Relaxed surfaces of AlZn2Ga6Ni9 (R-3)

Miller indices refer to the conventional cell with roughly a = 7.0 Å, c = 14.9 Å. A slab's termination, or an adsorbate's site, needn't be the most stable one. Unless it was free, the lattice is the bulk crystal's, which may come from another functional.

A (10-10) slab with CH3 added as an adsorbate (Al5CGa30H3Ni45Zn10), relaxed in r2SCAN with the first 54 atoms held:
94
Lattice="7.0295 0 0 0 14.9235 0 0 0 22.1433" pbc="T T F"
Zn 7.029 0.008 5.647
Ga 2.317 1.641 5.617
Ga 4.711 3.335 5.65
Ga 2.33 6.619 5.649
Ga 4.711 8.314 5.637
Zn 7.024 9.94 5.645
Ga 2.308 11.582 5.63
Ga 4.711 13.281 5.612
Al 0.005 4.977 5.7
Ni 4.627 0.833 5.846
Ni 2.391 14.084 5.847
Ni 0.031 2.524 5.906
Ni 2.367 4.134 5.87
Ni 4.679 5.822 5.876
Ni 7.006 7.428 5.912
Ni 2.395 9.107 5.867
Ni 4.627 10.791 5.861
Ni 7.023 12.434 5.901
Al 3.513 0 7.775
Ni 1.19 0.868 7.807
Ga 5.856 1.618 7.762
Ni 3.509 2.466 7.837
Ga 1.194 3.369 7.814
Ni 5.873 4.107 7.813
Zn 3.521 4.971 7.83
Ni 1.172 5.84 7.813
Ga 5.849 6.582 7.823
Ni 3.525 7.46 7.842
Ga 1.185 8.326 7.775
Ni 5.867 9.086 7.829
Zn 3.511 9.952 7.83
Ni 1.149 10.801 7.82
Ga 5.833 11.565 7.773
Ni 3.512 12.458 7.829
Ga 1.172 13.308 7.771
Ni 5.838 14.067 7.798
Ni 4.688 0.876 9.776
Ga 2.339 1.606 9.829
Ni 0 2.487 9.822
Ga 4.691 3.368 9.814
Zn 0.002 4.978 9.836
Ga 2.338 6.58 9.825
Ni 0.003 7.486 9.836
Ga 4.68 8.345 9.833
Ni 2.303 9.066 9.819
Al 0 9.949 9.822
Ni 4.726 10.832 9.824
Ga 2.35 11.553 9.81
Ni 7.026 12.412 9.807
Ga 4.691 13.318 9.818
Ni 2.341 14.047 9.779
Zn 7.027 14.92 9.807
Ni 2.341 4.099 9.867
Ni 4.689 5.851 9.864
Ni 1.122 0.879 11.848
Ga 5.811 1.637 11.821
Ni 3.509 2.514 11.802
Ni 5.839 4.125 11.842
Ni 1.186 5.853 11.842
Ni 3.509 7.452 11.818
Ni 5.869 9.123 11.824
Zn 3.507 9.953 11.812
Ni 1.133 10.86 11.826
Ni 3.467 12.458 11.813
Ga 1.158 13.342 11.812
Ni 5.852 14.092 11.849
Zn 3.461 0.001 11.851
Ga 1.172 3.381 11.872
Al 3.514 4.984 11.866
Ga 5.852 6.608 11.869
Ga 1.183 8.356 11.861
Ga 5.842 11.613 11.898
Ni 7.002 2.486 13.725
Ni 0.011 7.468 13.741
Ni 4.643 0.87 13.768
Ni 2.408 4.162 13.8
Ni 4.64 5.82 13.797
Ni 2.406 9.042 13.788
Ni 4.666 10.767 13.782
Ni 0.081 12.495 13.816
Al 6.966 0.065 13.922
Ga 2.315 1.674 13.941
Ga 2.377 11.474 13.912
Ga 4.659 13.289 13.923
Ni 2.278 14.01 13.869
Ga 4.713 3.35 14.027
Zn 0.002 4.982 13.996
Ga 2.315 6.6 14.037
Ga 4.735 8.307 14.013
Zn 0.027 9.949 13.985
C 0.786 13.784 15.497
H 0.369 12.827 15.852
H 1.821 13.836 15.876
H 0.24 14.557 16.063

A (10-10) slab with CH3 added as an adsorbate (Al5CGa30H3Ni45Zn10), relaxed in r2SCAN with the first 54 atoms held:
94
Lattice="7.0295 0 0 0 14.9235 0 0 0 22.1433" pbc="T T F"
Zn 7.029 0.008 5.647
Ga 2.317 1.641 5.617
Ga 4.711 3.335 5.65
Ga 2.33 6.619 5.649
Ga 4.711 8.314 5.637
Zn 7.024 9.94 5.645
Ga 2.308 11.582 5.63
Ga 4.711 13.281 5.612
Al 0.005 4.977 5.7
Ni 4.627 0.833 5.846
Ni 2.391 14.084 5.847
Ni 0.031 2.524 5.906
Ni 2.367 4.134 5.87
Ni 4.679 5.822 5.876
Ni 7.006 7.428 5.912
Ni 2.395 9.107 5.867
Ni 4.627 10.791 5.861
Ni 7.023 12.434 5.901
Al 3.513 0 7.775
Ni 1.19 0.868 7.807
Ga 5.856 1.618 7.762
Ni 3.509 2.466 7.837
Ga 1.194 3.369 7.814
Ni 5.873 4.107 7.813
Zn 3.521 4.971 7.83
Ni 1.172 5.84 7.813
Ga 5.849 6.582 7.823
Ni 3.525 7.46 7.842
Ga 1.185 8.326 7.775
Ni 5.867 9.086 7.829
Zn 3.511 9.952 7.83
Ni 1.149 10.801 7.82
Ga 5.833 11.565 7.773
Ni 3.512 12.458 7.829
Ga 1.172 13.308 7.771
Ni 5.838 14.067 7.798
Ni 4.688 0.876 9.776
Ga 2.339 1.606 9.829
Ni 0 2.487 9.822
Ga 4.691 3.368 9.814
Zn 0.002 4.978 9.836
Ga 2.338 6.58 9.825
Ni 0.003 7.486 9.836
Ga 4.68 8.345 9.833
Ni 2.303 9.066 9.819
Al 0 9.949 9.822
Ni 4.726 10.832 9.824
Ga 2.35 11.553 9.81
Ni 7.026 12.412 9.807
Ga 4.691 13.318 9.818
Ni 2.341 14.047 9.779
Zn 7.027 14.92 9.807
Ni 2.341 4.099 9.867
Ni 4.689 5.851 9.864
Zn 3.504 0.006 11.81
Ni 1.147 0.863 11.836
Ga 5.827 1.589 11.821
Ni 3.528 2.517 11.807
Ni 5.868 4.094 11.835
Ni 1.209 5.801 11.846
Ni 3.544 7.436 11.828
Ni 5.893 9.065 11.835
Zn 3.517 9.952 11.813
Ni 1.168 10.793 11.818
Ni 3.51 12.439 11.807
Ga 1.182 13.308 11.818
Ni 5.857 14.047 11.826
Ga 1.193 3.339 11.885
Al 3.565 4.992 11.905
Ga 5.88 6.572 11.855
Ga 1.173 8.29 11.915
Ga 5.853 11.562 11.857
Ni 6.978 2.43 13.723
Ni 0.01 12.483 13.731
Ni 4.642 0.838 13.778
Ni 2.432 4.149 13.792
Ni 2.344 9.151 13.784
Ni 4.623 10.881 13.781
Ni 2.338 14.091 13.771
Al 7.013 0 13.941
Ni 4.718 5.94 13.901
Ni 6.89 7.428 13.865
Ga 4.629 8.457 13.919
Ga 2.309 1.649 13.99
Ga 4.714 3.332 13.978
Zn 0.046 4.913 13.962
Ga 2.326 6.637 13.955
Zn 6.994 9.981 13.981
Ga 2.293 11.611 14.008
Ga 4.691 13.318 14.002
C 6.173 6.263 15.553
H 5.14 6.191 15.929
H 6.579 7.207 15.95
H 6.729 5.466 16.064
